Relaxed structures: Fm-3m HfO2(110) on Pmc21 AlGaN2(100) [wurtzite (11-20)]

3 cells of HfO2(110) on 2 of AlGaN2(100), with [001] along [001]; the film is strained by +1.7% and +1.0% in the plane and −1.2% along its normal. The learned potential PET-MAD placed the film on the substrate, for up to three pairs of terminations. DFT then relaxed up to 6 Å on each side of the interface, with the rest of the substrate held and the rest of the film rigid, and the same atoms of each slab alone.

The interface (24 Al, 24 Ga, 33 Hf, 48 N and 66 O atoms), relaxed in r2SCAN+rVV10:
195
Lattice="5.0877 0 0 0 10.8702 0 0 0 50.4" pbc="T T F"
N 0.616 0.947 6.642
N 3.158 4.485 6.642
N 0.616 6.382 6.642
N 3.158 9.92 6.642
Ga 2.424 0.736 6.822
Ga 4.968 4.695 6.822
Ga 2.424 6.171 6.822
Ga 4.968 10.13 6.822
Al 0.004 1.836 8.15
Al 2.545 3.597 8.149
Al 0.004 7.271 8.15
Al 2.545 9.032 8.149
N 3.204 1.845 8.175
N 0.656 3.588 8.176
N 3.204 7.28 8.175
N 0.656 9.024 8.176
Ga 2.541 0.906 9.775
N 0.579 0.953 9.752
N 3.122 4.481 9.751
Ga 5.083 4.528 9.776
Ga 2.541 6.341 9.775
N 0.579 6.388 9.752
N 3.122 9.916 9.751
Ga 5.083 9.963 9.776
Al 5.086 1.818 11.326
N 3.194 1.85 11.325
N 0.649 3.585 11.325
Al 2.541 3.617 11.326
N 3.194 7.285 11.325
Al 5.086 7.253 11.326
N 0.649 9.02 11.325
Al 2.541 9.052 11.326
N 0.58 0.944 12.894
Ga 2.542 0.915 12.894
N 3.124 4.491 12.894
Ga 5.086 4.52 12.894
N 0.58 6.379 12.894
Ga 2.542 6.35 12.894
N 3.124 9.926 12.894
Ga 5.086 9.955 12.894
Al 0 1.816 14.465
N 3.199 1.854 14.465
N 0.655 3.581 14.465
Al 2.544 3.619 14.465
Al 0 7.251 14.465
N 3.199 7.289 14.465
N 0.655 9.017 14.465
Al 2.544 9.054 14.465
N 0.58 0.944 16.036
Ga 2.542 0.915 16.036
N 3.124 4.491 16.036
Ga 5.086 4.52 16.036
N 0.58 6.379 16.036
Ga 2.542 6.35 16.036
N 3.124 9.926 16.036
Ga 5.086 9.955 16.036
Al 0 1.816 17.606
N 3.199 1.854 17.606
N 0.655 3.581 17.606
Al 2.544 3.619 17.606
Al 0 7.251 17.606
N 3.199 7.289 17.606
N 0.655 9.017 17.606
Al 2.544 9.054 17.606
N 0.589 0.93 19.148
Ga 2.546 0.905 19.189
N 3.127 4.491 19.173
Ga 5.083 4.524 19.164
N 0.59 6.378 19.158
Ga 2.547 6.352 19.18
N 3.127 9.916 19.218
Ga 0.001 9.953 19.179
Al 0.004 1.82 20.689
N 0.643 3.587 20.715
Al 2.534 3.59 20.732
Al 0.01 7.26 20.706
N 3.199 1.807 20.781
N 3.211 7.297 20.751
N 0.654 9.029 20.766
Al 2.549 9.056 20.819
N 0.627 0.901 22.206
N 3.105 4.491 22.269
Ga 5.055 4.541 22.303
Ga 2.571 6.309 22.308
N 0.626 6.408 22.252
Ga 5.076 9.968 22.323
Ga 2.575 0.897 22.442
N 3.103 9.847 22.536
Al 0.041 1.894 23.608
Al 0.024 7.384 23.703
N 0.582 3.599 23.808
Al 2.394 3.657 23.797
N 3.271 2.006 23.887
N 3.311 7.03 23.933
N 0.567 9.156 23.974
Al 2.42 8.702 24.057
O 0.36 1.071 25.213
O 0.672 6.876 25.278
O 2.826 4.281 25.477
Hf 4.556 10.145 25.62
Hf 4.149 5.927 25.837
O 2.921 8.885 25.801
Hf 4.005 2.505 25.972
O 3.148 0.627 26.298
O 0.041 4.253 26.472
O 2.836 6.279 27.342
O 0.35 9.78 27.33
Hf 1.662 4.573 27.537
O 2.675 2.757 27.64
O 0.107 2.071 27.668
O 0.33 6.418 27.73
Hf 1.797 8.101 27.651
Hf 1.801 0.806 27.789
O 2.666 9.824 28.237
O 3.113 0.941 29.446
Hf 4.312 2.647 29.43
O 0.678 4.34 29.357
O 3.229 4.492 29.405
O 3.091 7.816 29.382
O 0.569 8.183 29.439
O 0.557 0.619 29.523
Hf 4.376 6.222 29.482
Hf 4.309 9.852 29.466
Hf 1.776 0.78 31.217
O 0.514 2.591 31.217
O 3.038 2.591 31.217
Hf 1.776 4.404 31.217
O 0.514 6.215 31.217
O 3.038 6.214 31.217
Hf 1.776 8.027 31.217
O 0.514 9.838 31.217
O 3.038 9.838 31.217
O 0.494 0.779 32.977
O 3.058 0.78 32.977
Hf 4.319 2.592 32.977
O 0.494 4.402 32.977
O 3.058 4.403 32.977
Hf 4.319 6.215 32.977
O 0.494 8.026 32.977
O 3.058 8.026 32.977
Hf 4.319 9.839 32.977
Hf 1.776 0.78 34.737
O 0.514 2.591 34.737
O 3.038 2.591 34.737
Hf 1.776 4.404 34.737
O 0.514 6.215 34.737
O 3.038 6.214 34.737
Hf 1.776 8.027 34.737
O 0.514 9.838 34.737
O 3.038 9.838 34.737
O 0.494 0.779 36.498
O 3.058 0.78 36.497
Hf 4.319 2.592 36.497
O 0.494 4.402 36.498
O 3.058 4.403 36.497
Hf 4.319 6.215 36.497
O 0.494 8.026 36.498
O 3.058 8.026 36.497
Hf 4.319 9.839 36.497
Hf 1.776 0.78 38.257
O 0.514 2.591 38.257
O 3.038 2.591 38.258
Hf 1.776 4.404 38.257
O 0.514 6.215 38.257
O 3.038 6.214 38.258
Hf 1.776 8.027 38.257
O 0.514 9.838 38.257
O 3.038 9.838 38.258
O 3.37 0.779 39.943
Hf 4.349 2.588 39.911
O 3.37 4.403 39.943
Hf 4.349 6.212 39.911
O 3.37 8.026 39.943
Hf 4.349 9.835 39.911
O 0.796 0.786 40.107
O 0.796 4.41 40.107
O 0.796 8.033 40.107
O 0.051 2.596 41.859
O 2.546 2.591 41.91
O 0.051 6.219 41.859
O 2.546 6.215 41.91
O 0.051 9.843 41.859
O 2.546 9.838 41.91
Hf 1.407 0.779 42.142
Hf 1.407 4.402 42.142
Hf 1.407 8.026 42.142
Hf 3.897 2.593 43.413
Hf 3.897 6.216 43.413
Hf 3.897 9.839 43.413
O 0.105 0.784 43.683
O 2.788 0.78 43.738
O 0.105 4.407 43.683
O 2.788 4.403 43.738
O 0.105 8.031 43.683
O 2.788 8.027 43.738

The strained slab of Fm-3m HfO2(110) alone (33 Hf and 66 O atoms), relaxed in r2SCAN+rVV10:
99
Lattice="5.0877 0 0 0 10.8702 0 0 0 32" pbc="T T F"
O 2.794 0.769 7.022
O 2.794 4.393 7.022
O 2.794 8.015 7.022
O 0.112 0.769 7.072
O 0.112 4.392 7.072
O 0.112 8.016 7.072
Hf 3.913 2.581 7.341
Hf 3.912 6.204 7.341
Hf 3.913 9.828 7.341
Hf 1.426 0.769 8.606
Hf 1.426 4.393 8.606
Hf 1.426 8.016 8.606
O 0.088 2.58 8.88
O 2.58 2.581 8.854
O 0.088 6.204 8.88
O 2.58 6.204 8.855
O 0.088 9.828 8.88
O 2.58 9.828 8.854
O 0.799 0.769 10.643
O 0.798 4.392 10.643
O 0.798 8.016 10.644
O 3.374 0.77 10.794
Hf 4.357 2.582 10.817
O 3.373 4.393 10.794
Hf 4.357 6.205 10.817
O 3.374 8.016 10.794
Hf 4.357 9.829 10.817
Hf 1.782 0.77 12.481
O 0.52 2.581 12.481
O 3.045 2.581 12.482
Hf 1.782 4.394 12.481
O 0.52 6.205 12.481
O 3.045 6.204 12.482
Hf 1.782 8.017 12.481
O 0.52 9.828 12.481
O 3.045 9.828 12.482
O 0.501 0.769 14.242
O 3.064 0.77 14.241
Hf 4.326 2.582 14.241
O 0.501 4.392 14.242
O 3.064 4.393 14.241
Hf 4.326 6.205 14.241
O 0.501 8.016 14.242
O 3.064 8.016 14.241
Hf 4.326 9.829 14.241
Hf 1.782 0.77 16.001
O 0.52 2.581 16.001
O 3.045 2.581 16.002
Hf 1.782 4.394 16.001
O 0.52 6.205 16.001
O 3.045 6.204 16.002
Hf 1.782 8.017 16.001
O 0.52 9.828 16.001
O 3.045 9.828 16.002
O 0.501 0.769 17.762
O 3.064 0.77 17.761
Hf 4.326 2.582 17.761
O 0.501 4.392 17.762
O 3.064 4.393 17.761
Hf 4.326 6.205 17.761
O 0.501 8.016 17.762
O 3.064 8.016 17.761
Hf 4.326 9.829 17.761
Hf 1.782 0.77 19.521
O 0.52 2.581 19.521
O 3.045 2.581 19.522
Hf 1.782 4.394 19.521
O 0.52 6.205 19.521
O 3.045 6.204 19.522
Hf 1.782 8.017 19.521
O 0.52 9.828 19.521
O 3.045 9.828 19.522
O 3.377 0.769 21.207
Hf 4.356 2.578 21.175
O 3.377 4.393 21.207
Hf 4.356 6.202 21.175
O 3.377 8.016 21.207
Hf 4.356 9.825 21.175
O 0.803 0.776 21.371
O 0.803 4.4 21.371
O 0.803 8.023 21.371
O 0.058 2.586 23.123
O 0.058 6.209 23.123
O 0.058 9.833 23.123
O 2.553 2.582 23.174
O 2.553 6.205 23.174
O 2.553 9.828 23.174
Hf 1.414 0.769 23.406
Hf 1.414 4.392 23.406
Hf 1.414 8.016 23.406
Hf 3.904 2.583 24.677
Hf 3.904 6.206 24.677
Hf 3.904 9.829 24.677
O 0.112 0.774 24.947
O 0.112 4.397 24.947
O 0.112 8.021 24.947
O 2.795 0.77 25.002
O 2.795 4.393 25.002
O 2.795 8.017 25.002

The interface (24 Al, 24 Ga, 33 Hf, 48 N and 66 O atoms), relaxed in r2SCAN+rVV10:
195
Lattice="5.0877 0 0 0 10.8702 0 0 0 50.4" pbc="T T F"
N 3.234 1.844 6.55
N 0.689 3.591 6.55
N 3.234 7.279 6.55
N 0.689 9.027 6.55
Al 4.994 1.993 6.761
Al 2.449 3.441 6.765
Al 4.994 7.428 6.761
Al 2.449 8.876 6.765
N 0.597 0.937 8.118
Ga 2.554 0.9 8.066
Ga 0.01 4.534 8.067
N 3.14 4.497 8.119
Ga 2.554 6.335 8.066
N 0.597 6.372 8.118
N 3.14 9.932 8.119
Ga 0.01 9.969 8.067
Al 0.003 1.819 9.708
N 3.195 1.842 9.684
N 0.65 3.593 9.683
Al 2.546 3.615 9.709
Al 0.003 7.254 9.708
N 3.195 7.277 9.684
N 0.65 9.028 9.683
Al 2.546 9.05 9.709
N 0.588 0.94 11.261
Ga 2.547 0.913 11.258
Ga 0.003 4.521 11.258
N 3.132 4.494 11.262
Ga 2.547 6.348 11.258
N 0.588 6.375 11.261
N 3.132 9.929 11.262
Ga 0.003 9.956 11.258
Al 0 1.816 12.826
N 3.199 1.854 12.826
N 0.655 3.581 12.826
Al 2.544 3.619 12.826
Al 0 7.251 12.826
N 3.199 7.289 12.826
N 0.655 9.017 12.826
Al 2.544 9.054 12.826
N 0.58 0.944 14.397
Ga 2.542 0.915 14.397
N 3.124 4.491 14.397
Ga 5.086 4.52 14.397
N 0.58 6.379 14.397
Ga 2.542 6.35 14.397
N 3.124 9.926 14.397
Ga 5.086 9.955 14.397
Al 0 1.816 15.968
N 3.199 1.854 15.968
N 0.655 3.581 15.968
Al 2.544 3.619 15.968
Al 0 7.251 15.968
N 3.199 7.289 15.968
N 0.655 9.017 15.968
Al 2.544 9.054 15.968
N 0.58 0.944 17.539
Ga 2.542 0.915 17.539
N 3.124 4.491 17.539
Ga 5.086 4.52 17.539
N 0.58 6.379 17.539
Ga 2.542 6.35 17.539
N 3.124 9.926 17.539
Ga 5.086 9.955 17.539
N 3.192 1.846 19.117
Al 5.083 1.823 19.095
N 0.655 3.586 19.095
Al 2.545 3.622 19.111
Al 0 7.243 19.124
N 3.197 7.285 19.117
N 0.661 9.01 19.098
Al 2.552 9.05 19.12
Ga 0.001 4.56 20.641
Ga 5.084 9.942 20.625
N 0.572 0.928 20.655
Ga 2.534 0.926 20.698
N 3.142 4.496 20.657
N 0.582 6.41 20.716
Ga 2.546 6.351 20.707
N 3.127 9.927 20.709
N 0.716 3.581 22.143
Al 5.068 1.892 22.177
N 3.179 1.85 22.292
Al 2.594 3.659 22.291
N 3.18 7.291 22.279
N 0.675 9.014 22.268
Al 2.567 9.028 22.305
Al 5.063 7.211 22.361
Ga 5 10.299 23.392
Ga 0.048 4.461 23.658
N 3.242 4.59 23.741
Ga 2.397 0.886 23.837
N 0.505 1.112 23.759
Ga 2.445 6.325 23.829
N 0.543 6.292 23.896
N 3.222 9.899 23.869
O 0.537 3.811 25.435
O 3.115 7.284 25.362
O 2.685 1.229 25.605
Hf 4.032 9.176 25.839
Hf 4.404 2.158 26.026
Hf 4.528 5.838 25.976
O 0.378 7.883 26.239
O 0.048 0.036 26.286
O 3.441 4.054 26.486
O 0.92 5.659 27.398
O 2.972 9.416 27.461
O 0.581 2.237 27.646
Hf 1.835 3.857 27.569
O 3.45 6.305 27.738
Hf 1.552 0.333 27.756
O 3.117 1.965 27.845
Hf 1.691 7.596 27.832
O 0.697 9.403 28.328
O 2.736 4.073 29.435
O 2.798 0.22 29.547
O 0.261 0.56 29.511
O 0.187 4.023 29.534
O 0.477 7.313 29.474
Hf 4.171 2.268 29.561
Hf 4.138 5.814 29.6
O 2.961 7.76 29.629
Hf 4.156 9.509 29.563
Hf 1.618 0.39 31.317
O 0.356 2.201 31.317
O 2.881 2.2 31.317
Hf 1.618 4.013 31.317
O 0.356 5.824 31.317
O 2.881 5.824 31.317
Hf 1.618 7.636 31.317
O 0.356 9.447 31.317
O 2.881 9.447 31.317
O 0.337 0.388 33.077
O 2.9 0.389 33.077
Hf 4.162 2.201 33.077
O 0.337 4.012 33.077
O 2.9 4.012 33.077
Hf 4.162 5.825 33.077
O 0.337 7.635 33.077
O 2.9 7.636 33.077
Hf 4.162 9.448 33.077
Hf 1.618 0.39 34.837
O 0.356 2.201 34.837
O 2.881 2.2 34.837
Hf 1.618 4.013 34.837
O 0.356 5.824 34.837
O 2.881 5.824 34.837
Hf 1.618 7.636 34.837
O 0.356 9.447 34.837
O 2.881 9.447 34.837
O 0.337 0.388 36.597
O 2.9 0.389 36.597
Hf 4.162 2.201 36.597
O 0.337 4.012 36.597
O 2.9 4.012 36.597
Hf 4.162 5.825 36.597
O 0.337 7.635 36.597
O 2.9 7.636 36.597
Hf 4.162 9.448 36.597
Hf 1.618 0.39 38.357
O 0.356 2.201 38.357
O 2.881 2.2 38.357
Hf 1.618 4.013 38.357
O 0.356 5.824 38.357
O 2.881 5.824 38.357
Hf 1.618 7.636 38.357
O 0.356 9.447 38.357
O 2.881 9.447 38.357
O 3.213 0.389 40.042
Hf 4.192 2.198 40.011
O 3.213 4.012 40.042
Hf 4.192 5.821 40.011
O 3.213 7.636 40.042
Hf 4.192 9.444 40.011
O 0.638 0.396 40.207
O 0.638 4.019 40.207
O 0.638 7.643 40.207
O 2.388 2.201 42.009
O 4.981 2.205 41.959
O 2.388 5.824 42.009
O 4.981 5.829 41.959
O 2.388 9.448 42.009
O 4.981 9.452 41.959
Hf 1.25 0.388 42.241
Hf 1.25 4.012 42.241
Hf 1.25 7.635 42.241
Hf 3.74 2.202 43.513
Hf 3.74 5.826 43.513
Hf 3.74 9.449 43.513
O 2.631 0.389 43.837
O 5.035 0.393 43.782
O 2.631 4.013 43.837
O 5.035 4.017 43.782
O 2.631 7.636 43.837
O 5.035 7.64 43.782
